Relaxed surfaces of CuCd2GaSe4 (I-42m)

Miller indices refer to the conventional cell with roughly a = 5.9 Å, c = 11.9 Å. A slab's termination, or an adsorbate's site, needn't be the most stable one. Unless it was free, the lattice is the bulk crystal's, which may come from another functional.

A (110) slab (6 Cd, 3 Cu, 3 Ga and 12 Se atoms), relaxed in r2SCAN+rVV10 with the first 8 atoms held:
24
Lattice="7.1802 0 0 -2.493 6.7335 0 0 0 24.636" pbc="T T F"
Cd 3.59 0 11.293
Se 6.112 0.744 11.293
Cd -1.246 3.367 11.293
Se 1.275 4.111 11.292
Ga 0 0 13.344
Se 2.24 0.939 13.344
Cu 2.344 3.367 13.344
Se 4.584 4.307 13.344
Se 6.273 0.632 6.864
Se 1.334 4.069 7.213
Cd -0.989 2.997 7.729
Cd 1.533 6.621 7.729
Cu 6.982 0.138 9.087
Se 2.198 0.919 9.238
Ga 2.369 3.349 9.24
Se 4.589 4.353 9.238
Se 6.05 0.787 15.333
Se 1.205 4.159 15.319
Cd 3.503 0.054 15.519
Cd 5.853 3.429 15.519
Ga 2.631 3.167 16.938
Cu -2.145 6.491 16.897
Se 2.264 0.947 17.666
Se 4.585 4.282 17.666

A (102) slab (10 Cd, 5 Cu, 5 Ga and 20 Se atoms), relaxed in r2SCAN+rVV10:
40
Lattice="5.8013 0 0 0 16.5388 0 0 0 22.8894" pbc="T T F"
Se 1.359 14.44 6.937
Se 1.544 2.3 7.176
Se 1.309 6.103 7.158
Se 1.642 10.521 7.265
Cd 0.323 0.062 7.757
Cu 0.429 12.489 7.815
Ga 0.31 4.107 7.937
Cd 0.314 8.427 7.851
Se 4.277 12.417 9.176
Cd 2.675 14.531 9.162
Cu 2.629 2.081 9.315
Cd 2.854 6.28 9.331
Ga 2.825 10.492 9.331
Se 4.23 4.023 9.351
Se 4.184 0.202 9.481
Se 4.229 8.491 9.576
Se 1.401 10.386 11.336
Cd 5.72 12.577 11.324
Ga 5.605 0.13 11.445
Se 1.35 2.03 11.377
Cu -0.001 8.399 11.445
Se 1.35 14.769 11.512
Cd 5.72 4.222 11.565
Se 1.401 6.412 11.553
Se 4.229 8.307 13.314
Se 4.184 0.057 13.409
Se 4.23 12.775 13.538
Ga 2.825 6.306 13.559
Cd 2.854 10.518 13.559
Cu 2.629 14.717 13.574
Cd 2.675 2.267 13.728
Se 4.277 4.382 13.714
Cd 0.314 8.371 15.039
Ga 0.31 12.691 14.952
Cd 0.323 0.198 15.132
Cu 0.429 4.31 15.074
Se 1.642 6.277 15.624
Se 1.309 10.695 15.731
Se 1.544 14.498 15.714
Se 1.359 2.358 15.953

A (101) slab (12 Cd, 6 Cu, 6 Ga and 24 Se atoms), relaxed in r2SCAN+rVV10:
48
Lattice="5.8013 0 0 0 13.1364 0 0 0 29.9948" pbc="T T F"
Se 4.835 4.65 7.619
Se 1.672 11.261 7.77
Cu 5.798 12.657 8.321
Cd 3.119 3.321 8.804
Se 1.455 7.117 8.924
Cd 0.284 9.398 8.945
Se 4.044 0.707 9.095
Ga 5.761 5.361 9.651
Ga 2.793 11.884 9.81
Se 1.367 3.539 10.614
Se 4.228 10.067 10.594
Cd 5.747 1.357 11.028
Cd 2.806 7.848 11.035
Se 4.336 5.808 11.604
Se 1.357 12.381 11.701
Cu 2.888 4.023 12.433
Cu 5.743 10.544 12.434
Se 4.34 2.206 13.113
Se 1.425 8.751 13.105
Cd 5.758 6.633 13.646
Cd 2.874 0.103 13.684
Se 1.426 4.551 14.306
Se 4.299 11.111 14.291
Ga 5.771 2.74 15.004
Ga 2.87 9.279 14.991
Se 1.399 0.908 15.703
Se 4.327 7.467 15.689
Cd 2.857 5.386 16.349
Cd 5.775 11.916 16.31
Se 4.325 3.268 16.889
Se 1.44 9.813 16.881
Cu 2.843 1.474 17.561
Cu 5.789 7.996 17.562
Se 4.258 12.774 18.294
Se 1.435 6.211 18.391
Cd 5.707 4.17 18.96
Cd 2.846 10.662 18.966
Se 1.328 1.952 19.401
Se 4.268 8.479 19.381
Ga 5.694 0.135 20.185
Ga 2.861 6.658 20.344
Se 1.143 11.312 20.899
Cd 3.185 2.621 21.05
Se 4.355 4.902 21.071
Cd 0.219 8.698 21.191
Cu 2.898 12.498 21.674
Se 4.573 0.757 22.225
Se 1.934 7.369 22.376

A (001) slab (6 Cd, 3 Cu, 3 Ga and 12 Se atoms), relaxed in r2SCAN+rVV10:
24
Lattice="5.8013 0 0 0 5.8013 0 0 0 32.0591" pbc="T T F"
Cd 0 2.901 8.518
Se 1.776 1.246 8.737
Se 4.025 4.555 8.737
Cu 0 0 9.96
Ga 2.901 2.901 10.161
Se 4.41 1.465 11.435
Se 1.391 4.337 11.435
Cd 2.901 0 13.025
Cd 0 2.901 13.138
Se 1.47 1.433 14.727
Se 4.331 4.369 14.727
Ga 0 0 16.03
Cu 2.901 2.901 16.03
Se 4.331 1.433 17.332
Se 1.47 4.369 17.332
Cd 0 2.901 18.921
Cd 2.901 0 19.034
Se 1.391 1.465 20.624
Se 4.41 4.337 20.624
Ga 2.901 2.901 21.898
Cu 0 0 22.099
Se 4.025 1.246 23.322
Se 1.776 4.555 23.322
Cd 0 2.901 23.541
